Relaxed structures: P42/n Zr3Si(100) on Pm-3m LaPb3(100)

2 cells of Zr3Si(100) on 5 of LaPb3(100), with [010] along [012]; the film is strained by +1.3% and +0.0% in the plane and −0.5% along its normal. The learned potential PET-MAD placed the film on the substrate, for up to three pairs of terminations. DFT then relaxed up to 6 Å on each side of the interface, with the rest of the substrate held and the rest of the film rigid, and the same atoms of each slab alone.

The interface (15 La, 45 Pb, 24 Si and 72 Zr atoms), relaxed in r2SCAN+rVV10:
156
Lattice="4.921 9.842 0 -9.842 4.921 0 0 0 43.2" pbc="T T F"
Pb -2.472 2.46 6.76
Pb -7.393 7.381 6.76
Pb -2.472 7.381 6.76
Pb 2.449 7.381 6.76
Pb -2.472 12.302 6.76
La -4.931 4.924 6.991
La -0.01 4.924 6.991
La -4.931 9.845 6.991
La -0.01 9.845 6.991
La 4.911 9.845 6.991
Pb -4.922 2.463 9.252
Pb -0.001 2.463 9.252
Pb -7.383 4.929 9.253
Pb -2.462 4.929 9.253
Pb 2.459 4.929 9.253
Pb -4.922 7.384 9.252
Pb -0.001 7.384 9.252
Pb 2.459 9.85 9.253
Pb -2.462 9.85 9.253
Pb -4.922 12.305 9.252
La 0 0 11.69
Pb -2.461 2.461 11.69
La -4.921 4.921 11.69
La 0 4.921 11.69
Pb -7.382 7.382 11.69
Pb -2.461 7.381 11.69
Pb 2.461 7.382 11.69
La -4.921 9.842 11.69
La 0 9.842 11.69
Pb -2.461 12.303 11.69
Pb -4.921 2.46 14.15
Pb 0 2.461 14.15
Pb -7.382 4.921 14.15
Pb -2.461 4.921 14.15
Pb 2.461 4.921 14.15
Pb -4.921 7.381 14.15
Pb 0 7.382 14.15
Pb -2.461 9.842 14.15
Pb 2.461 9.842 14.15
Pb -4.921 12.303 14.15
Pb -7.386 7.376 16.352
Pb -2.447 7.424 16.441
Pb 2.44 7.424 16.43
La -0.145 4.991 16.538
Pb -2.454 2.352 16.565
La -0.035 9.909 16.613
La -4.991 9.846 16.663
Pb -2.534 12.26 16.666
La -4.906 14.745 16.705
La -4.963 4.766 16.789
Pb 2.024 4.79 18.871
Pb -4.18 7.303 18.967
Pb 0.483 7.636 18.997
Pb -2.312 4.207 19.103
Pb -7.743 6.405 19.235
Pb -2.158 9.727 19.26
Pb -5.997 12.27 19.464
Pb 0.438 11.909 19.723
Pb -1.271 0.956 19.836
Pb -7.11 3.564 19.795
Zr -1.21 6.114 20.943
Zr 0.267 3.3 21.022
Zr -6.119 8.474 20.971
Zr -4.782 5.381 21.08
Zr 1.369 9.291 21.379
Zr -3.707 11.514 21.468
Zr 1.705 6.027 21.77
Zr -3.267 8.363 21.797
Zr -2.779 3.156 22.117
Zr -7.838 5.645 22.192
Si 3.739 7.928 22.222
Si -1.219 10.27 22.188
Zr -6.074 3.121 22.857
Zr -1.129 0.717 22.953
Si -2.868 5.941 23.06
Si -7.762 8.465 23.073
Zr -0.634 7.883 23.377
Zr -5.586 10.343 23.423
Zr -0.475 4.656 23.732
Zr -5.422 7.086 23.755
Zr 0.744 10.836 24.158
Zr -4.187 13.295 24.174
Zr 2.148 7.792 24.409
Zr -2.76 10.225 24.414
Si -1.944 2.51 24.837
Si -6.864 4.943 24.818
Zr 0.891 1.904 24.996
Zr -4.049 4.333 24.967
Zr 2.222 4.618 25.642
Zr -2.701 7.07 25.625
Si 0.037 6.525 25.788
Si -4.875 8.98 25.794
Zr 3.297 9.876 26.218
Zr -1.624 12.337 26.218
Zr -0.102 9.223 26.505
Zr -5.023 11.684 26.505
Zr -0.757 4.081 26.836
Zr -5.678 6.542 26.836
Zr -3.439 2.26 27.287
Zr -8.36 4.72 27.287
Si -3.237 5.137 27.563
Si -8.158 7.598 27.563
Zr 1.997 6.974 27.676
Zr -2.924 9.434 27.676
Zr -1.057 6.779 28.429
Zr -5.978 9.239 28.429
Si 4.178 8.618 28.543
Si -0.743 11.079 28.543
Zr -0.541 1.655 28.82
Zr -5.462 4.115 28.82
Zr 1.7 9.673 29.27
Zr -3.221 12.133 29.27
Zr 1.041 4.533 29.598
Zr -3.88 6.993 29.598
Zr -2.353 3.879 29.889
Zr -7.274 6.34 29.889
Si 0.88 7.223 30.328
Si -4.041 9.684 30.328
Zr -1.298 9.137 30.484
Zr -6.219 11.598 30.484
Zr 0.065 11.864 31.094
Zr -4.856 14.325 31.094
Si -2.018 1.418 31.251
Si -6.939 3.878 31.251
Zr -1.322 6.028 31.683
Zr -6.243 8.489 31.683
Zr 0.204 2.929 31.977
Zr -4.717 5.39 31.977
Zr 1.45 9.134 32.328
Zr -3.471 11.594 32.328
Zr 1.552 5.942 32.823
Zr -3.369 8.402 32.823
Si 3.799 7.803 33.01
Si -1.122 10.264 33.01
Zr -2.861 3.226 33.148
Zr -7.782 5.687 33.148
Zr -1.128 0.691 33.908
Zr -6.049 3.152 33.908
Si -2.875 5.972 34.024
Si -7.796 8.433 34.024
Zr -0.669 7.868 34.254
Zr -5.59 10.328 34.254
Zr -0.568 4.57 34.842
Zr -5.489 7.031 34.842
Zr 0.786 10.83 34.945
Zr -4.135 13.291 34.945
Zr 2.328 7.851 35.26
Zr -2.593 10.311 35.26
Si -1.977 2.455 35.809
Si -6.898 4.916 35.809
Zr -3.971 4.313 35.863
Zr -8.892 6.773 35.863
Zr -2.563 7.137 36.409
Zr -7.484 9.598 36.409
Si 0.298 6.528 36.48
Si -4.623 8.989 36.48

The strained slab of P42/n Zr3Si(100) alone (24 Si and 72 Zr atoms), relaxed in r2SCAN+rVV10:
96
Lattice="4.921 9.842 0 -9.842 4.921 0 0 0 28.8" pbc="T T F"
Zr -1.339 5.723 6.66
Zr -6.261 8.183 6.66
Zr 0.108 3.022 6.905
Zr -4.813 5.483 6.905
Zr 1.407 9.263 7.218
Zr -3.514 11.723 7.218
Zr 1.576 5.971 7.515
Zr -3.345 8.432 7.515
Si 3.706 7.829 7.724
Si -1.215 10.29 7.724
Zr -2.894 3.18 7.856
Zr -7.815 5.64 7.857
Zr -1.155 0.673 8.598
Zr -6.076 3.133 8.598
Si -2.893 5.983 8.799
Si -7.814 8.444 8.8
Zr -0.67 7.839 8.939
Zr -5.591 10.299 8.939
Zr -0.535 4.639 9.473
Zr -5.456 7.099 9.473
Zr 0.71 10.804 9.823
Zr -4.211 13.264 9.823
Zr 2.133 7.771 10.049
Zr -2.788 10.232 10.049
Si -1.987 2.492 10.522
Si -6.908 4.952 10.522
Zr 0.845 1.884 10.679
Zr -4.076 4.345 10.679
Zr 2.196 4.641 11.32
Zr -2.725 7.101 11.319
Si 0.01 6.549 11.457
Si -4.911 9.009 11.457
Zr 3.255 9.883 11.901
Zr -1.666 12.343 11.901
Zr -0.145 9.229 12.188
Zr -5.066 11.69 12.188
Zr -0.8 4.088 12.52
Zr -5.721 6.548 12.52
Zr -3.482 2.266 12.97
Zr -8.403 4.727 12.97
Si -3.28 5.144 13.246
Si -8.201 7.604 13.246
Zr 1.955 6.98 13.359
Zr -2.966 9.441 13.359
Zr -1.1 6.785 14.112
Zr -6.021 9.246 14.112
Si 4.136 8.625 14.227
Si -0.785 11.085 14.227
Zr -0.584 1.661 14.503
Zr -5.505 4.122 14.503
Zr 1.658 9.679 14.953
Zr -3.263 12.14 14.953
Zr 0.998 4.539 15.281
Zr -3.923 7 15.281
Zr -2.396 3.886 15.572
Zr -7.317 6.346 15.572
Si 0.837 7.23 16.012
Si -4.084 9.69 16.012
Zr -1.341 9.144 16.167
Zr -6.262 11.604 16.167
Zr 0.022 11.871 16.777
Zr -4.898 14.331 16.777
Si -2.061 1.424 16.935
Si -6.982 3.885 16.935
Zr -1.365 6.035 17.366
Zr -6.286 8.495 17.366
Zr 0.162 2.936 17.661
Zr -4.759 5.396 17.661
Zr 1.407 9.14 18.011
Zr -3.514 11.601 18.011
Zr 1.51 5.948 18.506
Zr -3.411 8.409 18.506
Si 3.756 7.81 18.693
Si -1.165 10.27 18.693
Zr -2.904 3.233 18.832
Zr -7.825 5.693 18.832
Zr -1.171 0.698 19.591
Zr -6.092 3.158 19.591
Si -2.917 5.979 19.708
Si -7.838 8.439 19.708
Zr -0.711 7.874 19.938
Zr -5.632 10.335 19.938
Zr -0.61 4.577 20.525
Zr -5.531 7.037 20.525
Zr 0.743 10.837 20.629
Zr -4.178 13.297 20.629
Zr 2.285 7.857 20.944
Zr -2.636 10.317 20.944
Zr 0.908 1.859 21.547
Si -2.019 2.462 21.492
Zr -4.013 4.319 21.547
Si -6.94 4.922 21.492
Zr 2.315 4.683 22.093
Zr -2.606 7.144 22.093
Si 0.255 6.535 22.163
Si -4.666 8.995 22.163

The interface (15 La, 45 Pb, 24 Si and 72 Zr atoms), relaxed in r2SCAN+rVV10:
156
Lattice="4.921 9.842 0 -9.842 4.921 0 0 0 43.2" pbc="T T F"
Pb -2.472 2.46 6.831
Pb -7.393 7.381 6.831
Pb -2.472 7.381 6.831
Pb 2.449 7.381 6.831
Pb -2.472 12.302 6.831
La -4.931 4.924 7.062
La -0.01 4.924 7.062
La -4.931 9.845 7.062
La -0.01 9.845 7.062
La 4.911 9.845 7.062
Pb -4.922 2.463 9.323
Pb -0.001 2.463 9.323
Pb -7.383 4.929 9.324
Pb -2.462 4.929 9.324
Pb 2.459 4.929 9.324
Pb -4.922 7.384 9.323
Pb -0.001 7.384 9.323
Pb 2.459 9.85 9.324
Pb -2.462 9.85 9.324
Pb -4.922 12.305 9.323
La 0 0 11.761
Pb -2.461 2.461 11.761
La -4.921 4.921 11.761
La 0 4.921 11.761
Pb -7.382 7.382 11.761
Pb -2.461 7.381 11.761
Pb 2.461 7.382 11.761
La -4.921 9.842 11.761
La 0 9.842 11.761
Pb -2.461 12.303 11.761
Pb -4.921 2.46 14.222
Pb 0 2.461 14.222
Pb -7.382 4.921 14.222
Pb -2.461 4.921 14.222
Pb 2.461 4.921 14.222
Pb -4.921 7.381 14.222
Pb 0 7.382 14.222
Pb -2.461 9.842 14.222
Pb 2.461 9.842 14.222
Pb -4.921 12.303 14.222
Pb -7.423 7.166 16.438
Pb -2.423 2.478 16.623
La 0.06 4.897 16.621
Pb 2.478 7.388 16.566
Pb -2.489 12.383 16.628
La -4.869 4.927 16.676
Pb -2.533 7.453 16.677
La -4.843 9.881 16.729
La -0.07 9.998 16.711
La 4.822 9.821 16.792
Pb -0.018 7.527 18.78
Pb -7.271 8.933 18.888
Pb -2.225 4.996 18.954
Pb -4.506 3.01 19.346
Pb 2.059 10.21 19.323
Pb -2.486 9.847 19.61
Pb -3.577 13.18 19.566
Pb -0.242 2.171 19.657
Pb -6.434 5.612 19.947
Pb 2.96 7.099 19.866
Zr -4.691 7.927 20.7
Zr 0.294 5.269 20.756
Si -1.87 7.181 21.07
Si -6.664 9.67 21.366
Zr 4.007 9.356 21.537
Zr 0.424 8.778 21.621
Zr -1.039 11.717 21.578
Zr -3.345 5.064 21.823
Zr -4.453 11.244 21.782
Zr -8.169 7.534 21.956
Zr -2.952 1.908 22.241
Zr -7.919 4.37 22.5
Si -0.892 3.783 22.745
Si -5.748 6.248 22.748
Zr -2.602 9.058 22.845
Zr 2.284 6.631 22.953
Zr -0.897 6.496 23.562
Zr -5.782 8.894 23.712
Si 2.364 9.384 23.661
Si -2.575 11.803 23.75
Zr -0.355 1.374 23.983
Zr -5.258 3.795 23.962
Zr -0.186 10.453 24.351
Zr -5.151 12.93 24.431
Zr 0.973 4.37 24.768
Zr -3.871 6.787 24.761
Zr -2.419 3.734 25.029
Zr -7.32 6.174 25.033
Si -1.669 8.332 25.488
Si -6.616 10.779 25.522
Zr 1.156 7.748 25.649
Zr -3.765 10.181 25.659
Zr 2.514 10.449 26.266
Zr -2.407 12.91 26.266
Si -4.586 2.521 26.424
Si -9.507 4.981 26.424
Zr -1.35 5.866 26.866
Zr -6.271 8.327 26.866
Zr 0.171 2.753 27.153
Zr -4.75 5.213 27.153
Zr -0.483 9.913 27.485
Zr -5.404 12.374 27.485
Zr 1.756 5.631 27.935
Zr -3.165 8.092 27.935
Si 1.958 8.509 28.211
Si -2.963 10.97 28.211
Zr -2.65 2.964 28.324
Zr -7.571 5.424 28.324
Zr 4.138 10.151 29.077
Zr -0.783 12.611 29.077
Si -0.469 4.608 29.191
Si -5.39 7.069 29.191
Zr -0.267 7.487 29.468
Zr -5.188 9.947 29.468
Zr -2.947 5.663 29.918
Zr -7.868 8.123 29.918
Zr 1.315 10.365 30.246
Zr -3.606 12.825 30.246
Zr 2.841 7.251 30.537
Zr -2.079 9.711 30.537
Si -3.767 3.213 30.977
Si -8.688 5.674 30.977
Zr -1.024 2.667 31.132
Zr -5.945 5.127 31.132
Zr 0.351 5.386 31.736
Zr -4.57 7.847 31.736
Si -1.718 7.255 31.882
Si -6.639 9.716 31.882
Zr 3.896 9.392 32.413
Zr -1.025 11.852 32.413
Zr 0.488 8.774 32.661
Zr -4.433 11.235 32.661
Zr -3.198 5.127 32.969
Zr -8.119 7.587 32.969
Zr -3.1 1.96 33.468
Zr -8.021 4.42 33.468
Si -0.849 3.768 33.668
Si -5.77 6.229 33.668
Zr 2.381 6.602 33.785
Zr -2.54 9.062 33.785
Zr -0.845 6.48 34.547
Zr -5.766 8.941 34.547
Si 2.356 9.351 34.724
Si -2.565 11.811 34.724
Zr -0.435 1.371 34.958
Zr -5.356 3.832 34.958
Zr -0.217 10.473 35.371
Zr -5.138 12.934 35.371
Zr 1.094 4.346 35.608
Zr -3.827 6.806 35.608
Zr -2.433 3.905 35.803
Zr -7.354 6.365 35.803
Zr 1.263 7.625 36.429
Si -1.59 8.333 36.435
Zr -3.658 10.086 36.429
Si -6.511 10.794 36.435

The strained slab of P42/n Zr3Si(100) alone (24 Si and 72 Zr atoms), relaxed in r2SCAN+rVV10:
96
Lattice="4.921 9.842 0 -9.842 4.921 0 0 0 28.8" pbc="T T F"
Zr 0.256 5.49 6.619
Si -1.843 7.248 6.639
Zr -4.665 7.95 6.619
Si -6.764 9.708 6.638
Zr 3.93 9.129 7.322
Zr -0.99 11.59 7.322
Zr 0.39 8.77 7.479
Zr -4.531 11.231 7.479
Zr -3.219 5.131 7.738
Zr -8.14 7.592 7.738
Zr -3.002 1.878 8.156
Zr -7.922 4.339 8.156
Si -0.845 3.744 8.352
Si -5.766 6.205 8.352
Zr 2.335 6.592 8.569
Zr -2.586 9.053 8.569
Zr -0.857 6.503 9.302
Zr -5.777 8.963 9.302
Si 2.34 9.331 9.447
Si -2.582 11.791 9.447
Zr -0.324 1.304 9.627
Zr -5.245 3.764 9.627
Zr -0.222 10.439 10.124
Zr -5.143 12.899 10.124
Zr 1.035 4.306 10.449
Zr -3.886 6.767 10.449
Zr -2.429 3.712 10.679
Zr -7.35 6.173 10.679
Si -1.678 8.296 11.214
Si -6.599 10.757 11.213
Zr 1.158 7.702 11.368
Zr -3.763 10.163 11.368
Zr 2.521 10.43 11.969
Zr -2.4 12.89 11.969
Si -4.579 2.502 12.126
Si -9.5 4.962 12.126
Zr -1.343 5.847 12.569
Zr -6.264 8.307 12.569
Zr 0.179 2.733 12.856
Zr -4.742 5.194 12.856
Zr -0.476 9.894 13.187
Zr -5.397 12.354 13.187
Zr 1.763 5.612 13.638
Zr -3.158 8.072 13.638
Si 1.965 8.49 13.914
Si -2.956 10.95 13.914
Zr -2.643 2.944 14.027
Zr -7.564 5.405 14.027
Zr 4.145 10.131 14.78
Zr -0.776 12.592 14.78
Si -0.462 4.589 14.894
Si -5.383 7.049 14.894
Zr -0.26 7.467 15.17
Zr -5.181 9.928 15.17
Zr -2.94 5.643 15.62
Zr -7.861 8.104 15.62
Zr 1.322 10.345 15.948
Zr -3.599 12.806 15.948
Zr 2.849 7.231 16.24
Zr -2.072 9.692 16.24
Si -3.76 3.194 16.679
Si -8.681 5.654 16.679
Zr -1.017 2.647 16.835
Zr -5.938 5.108 16.835
Zr 0.358 5.367 17.438
Zr -4.563 7.827 17.438
Si -1.711 7.236 17.585
Si -6.632 9.696 17.585
Zr 3.903 9.373 18.116
Zr -1.018 11.833 18.116
Zr 0.495 8.755 18.363
Zr -4.426 11.215 18.363
Zr -3.191 5.107 18.672
Zr -8.112 7.568 18.672
Zr -3.093 1.94 19.171
Zr -8.014 4.401 19.171
Si -0.842 3.749 19.371
Si -5.763 6.209 19.371
Zr 2.389 6.582 19.488
Zr -2.532 9.043 19.488
Zr -0.838 6.461 20.25
Zr -5.759 8.921 20.25
Si 2.363 9.331 20.427
Si -2.558 11.792 20.427
Zr -0.428 1.352 20.661
Zr -5.349 3.812 20.661
Zr -0.21 10.454 21.074
Zr -5.131 12.914 21.074
Zr 1.101 4.326 21.31
Zr -3.819 6.787 21.31
Zr -2.426 3.885 21.506
Zr -7.347 6.346 21.506
Zr 1.27 7.606 22.132
Si -1.583 8.314 22.137
Zr -3.651 10.066 22.132
Si -6.504 10.774 22.137

The interface (15 La, 45 Pb, 24 Si and 72 Zr atoms), relaxed in r2SCAN+rVV10:
156
Lattice="4.921 9.842 0 -9.842 4.921 0 0 0 43.2" pbc="T T F"
Pb -2.472 2.46 6.85
Pb -7.393 7.381 6.85
Pb -2.472 7.381 6.85
Pb 2.449 7.381 6.85
Pb -2.472 12.302 6.85
La -4.931 4.924 7.082
La -0.01 4.924 7.082
La -4.931 9.845 7.082
La -0.01 9.845 7.082
La 4.911 9.845 7.082
Pb -4.922 2.463 9.343
Pb -0.001 2.463 9.343
Pb -7.383 4.929 9.344
Pb -2.462 4.929 9.344
Pb 2.459 4.929 9.344
Pb -4.922 7.384 9.343
Pb -0.001 7.384 9.343
Pb 2.459 9.85 9.344
Pb -2.462 9.85 9.344
Pb -4.922 12.305 9.343
La 0 0 11.781
Pb -2.461 2.461 11.781
La -4.921 4.921 11.781
La 0 4.921 11.781
Pb -7.382 7.382 11.781
Pb -2.461 7.381 11.781
Pb 2.461 7.382 11.781
La -4.921 9.842 11.781
La 0 9.842 11.781
Pb -2.461 12.303 11.781
Pb -4.921 2.46 14.241
Pb 0 2.461 14.241
Pb -7.382 4.921 14.241
Pb -2.461 4.921 14.241
Pb 2.461 4.921 14.241
Pb -4.921 7.381 14.241
Pb 0 7.382 14.241
Pb -2.461 9.842 14.241
Pb 2.461 9.842 14.241
Pb -4.921 12.303 14.241
La 4.765 9.726 16.484
La -4.869 9.872 16.493
Pb -2.277 2.585 16.596
Pb 2.298 7.204 16.592
Pb -2.415 12.42 16.646
La -4.878 4.999 16.746
Pb -7.448 7.375 16.683
La 0.008 9.957 16.701
Pb -2.174 7.303 16.816
La 0.179 4.847 17.901
Pb -4.994 12.217 18.831
Pb -4.717 7.681 18.874
Pb -4.242 2.711 19.143
Pb 2.303 9.195 19.102
Pb -8.937 5.405 19.366
Pb -1.922 10.474 19.516
Pb -2.308 5.71 20.136
Pb -7.507 8.27 20.222
Pb -1.314 2.557 20.416
Pb -6.102 4.92 20.41
Si 2.022 6.008 20.521
Zr -0.098 7.798 20.729
Zr -4.977 10.094 20.829
Si -2.83 8.294 20.926
Zr 1.194 10.541 21.464
Zr -3.62 12.919 21.483
Si 4.091 9.826 21.732
Si -0.873 12.278 21.762
Zr -0.012 4.68 22.096
Zr -4.954 7.045 22.122
Zr -3.53 4.01 22.363
Zr -8.452 6.434 22.401
Zr 2.667 7.712 22.49
Zr -2.252 10.187 22.695
Zr -7.002 9.472 23.107
Zr -2.021 6.964 23.161
Si 0.134 8.833 23.323
Si -4.824 11.295 23.335
Zr -1.612 1.849 23.515
Zr -6.529 4.324 23.533
Si -1.586 4.563 24.342
Si -6.518 7.055 24.346
Zr 0.115 11.586 24.252
Zr -4.837 14.03 24.25
Zr 0.64 6.457 24.602
Zr -4.326 8.922 24.635
Zr 0.753 3.233 25.059
Zr -4.159 5.69 25.054
Zr 1.977 9.447 25.378
Zr -2.972 11.916 25.413
Zr -1.427 8.802 25.673
Zr -6.358 11.258 25.682
Si -0.711 1.101 26.137
Si -5.632 3.562 26.137
Zr -2.794 2.955 26.292
Zr -7.715 5.416 26.292
Zr -1.432 5.684 26.9
Zr -6.353 8.145 26.9
Si 1.31 5.138 27.057
Si -3.611 7.598 27.057
Zr -0.375 10.944 27.499
Zr -5.296 13.404 27.499
Zr 1.146 7.83 27.786
Zr -3.775 10.29 27.786
Zr 0.491 2.688 28.118
Zr -4.43 5.149 28.118
Zr 2.731 10.709 28.569
Zr -2.19 13.169 28.569
Si -1.989 3.744 28.844
Si -6.91 6.205 28.844
Zr -1.675 8.041 28.957
Zr -6.596 10.501 28.957
Zr 0.192 5.386 29.71
Zr -4.729 7.846 29.71
Si 0.506 9.685 29.825
Si -4.415 12.146 29.825
Zr -4.213 2.722 30.101
Zr -9.135 5.183 30.101
Zr 2.949 8.279 30.551
Zr -1.972 10.74 30.551
Zr -2.632 5.6 30.879
Zr -7.553 8.06 30.879
Zr -1.105 2.486 31.17
Zr -6.026 4.947 31.17
Si 2.134 5.818 31.61
Si -2.787 8.279 31.61
Zr -0.064 7.736 31.753
Zr -4.985 10.197 31.753
Zr 1.318 10.48 32.392
Zr -3.603 12.94 32.392
Si 4.155 9.878 32.539
Si -0.766 12.338 32.539
Zr -0.003 4.602 33.02
Zr -4.924 7.063 33.02
Zr -3.492 4.041 33.243
Zr -8.413 6.502 33.243
Zr 2.699 7.728 33.574
Zr -2.222 10.189 33.574
Zr -2.113 7.026 34.14
Zr -7.034 9.486 34.14
Si 0.132 8.859 34.293
Si -4.789 11.32 34.293
Zr -1.586 1.875 34.452
Zr -6.507 4.335 34.452
Zr 0.117 11.62 35.197
Zr -4.804 14.081 35.197
Si -1.569 4.539 35.34
Si -6.49 7 35.34
Zr 0.583 6.403 35.547
Zr -4.338 8.863 35.547
Zr 0.735 3.142 35.849
Zr -4.186 5.603 35.849
Zr 2.059 9.298 36.192
Zr -2.862 11.758 36.192
Zr -1.437 9.129 36.432
Zr -6.358 11.59 36.432

The strained slab of P42/n Zr3Si(100) alone (24 Si and 72 Zr atoms), relaxed in r2SCAN+rVV10:
96
Lattice="4.921 9.842 0 -9.842 4.921 0 0 0 28.8" pbc="T T F"
Si 1.877 5.884 6.708
Si -3.044 8.345 6.708
Zr -0.204 7.645 6.761
Zr -5.125 10.105 6.761
Zr 1.27 10.521 7.245
Zr -3.651 12.982 7.245
Si 4.167 9.916 7.288
Si -0.754 12.376 7.288
Zr -0.138 4.489 7.845
Zr -5.059 6.949 7.845
Zr -3.527 4.024 8.16
Zr -8.448 6.485 8.16
Zr 2.8 7.823 8.292
Zr -2.121 10.283 8.292
Zr -2.054 6.987 8.926
Zr -6.975 9.447 8.926
Si 0.172 8.854 9.1
Si -4.749 11.314 9.1
Zr -1.602 1.834 9.206
Zr -6.523 4.295 9.206
Zr 0.138 11.599 9.976
Zr -4.783 14.059 9.976
Si -1.579 4.564 10.111
Si -6.5 7.025 10.111
Zr 0.659 6.437 10.299
Zr -4.262 8.897 10.299
Zr 0.775 3.225 10.794
Zr -4.146 5.686 10.794
Zr 1.99 9.456 11.14
Zr -2.931 11.916 11.14
Zr -1.398 8.798 11.438
Zr -6.319 11.259 11.438
Si -0.692 1.108 11.872
Si -5.613 3.568 11.872
Zr -2.774 2.962 12.027
Zr -7.695 5.422 12.027
Zr -1.412 5.691 12.634
Zr -6.333 8.151 12.634
Si 1.329 5.144 12.792
Si -3.592 7.604 12.792
Zr -0.356 10.95 13.234
Zr -5.277 13.41 13.234
Zr 1.166 7.836 13.521
Zr -3.755 10.297 13.521
Zr 0.511 2.694 13.853
Zr -4.41 5.155 13.853
Zr 2.75 10.715 14.303
Zr -2.171 13.176 14.303
Si -1.969 3.751 14.579
Si -6.89 6.211 14.579
Zr -1.655 8.047 14.692
Zr -6.576 10.508 14.692
Zr 0.211 5.392 15.445
Zr -4.71 7.853 15.445
Si 0.526 9.692 15.56
Si -4.395 12.152 15.56
Zr -4.194 2.728 15.836
Zr -9.115 5.189 15.836
Zr 2.969 8.286 16.286
Zr -1.952 10.746 16.286
Zr -2.612 5.606 16.614
Zr -7.533 8.067 16.614
Zr -1.085 2.493 16.905
Zr -6.006 4.953 16.905
Si 2.154 5.825 17.345
Si -2.767 8.285 17.345
Zr -0.044 7.743 17.487
Zr -4.965 10.203 17.487
Zr 1.338 10.486 18.127
Zr -3.583 12.947 18.127
Si 4.175 9.884 18.274
Si -0.746 12.345 18.274
Zr 0.016 4.609 18.755
Zr -4.905 7.069 18.755
Zr -3.472 4.048 18.978
Zr -8.393 6.508 18.978
Zr 2.719 7.735 19.309
Zr -2.202 10.195 19.309
Zr -2.094 7.032 19.875
Zr -7.015 9.493 19.875
Si 0.152 8.866 20.028
Si -4.769 11.326 20.028
Zr -1.567 1.881 20.187
Zr -6.487 4.342 20.187
Zr 0.137 11.627 20.932
Zr -4.784 14.087 20.932
Si -1.549 4.546 21.075
Si -6.47 7.006 21.075
Zr 0.603 6.409 21.282
Zr -4.318 8.87 21.282
Zr 0.755 3.149 21.584
Zr -4.166 5.609 21.584
Zr 2.079 9.304 21.927
Zr -2.843 11.764 21.927
Zr -1.417 9.136 22.167
Zr -6.338 11.596 22.167
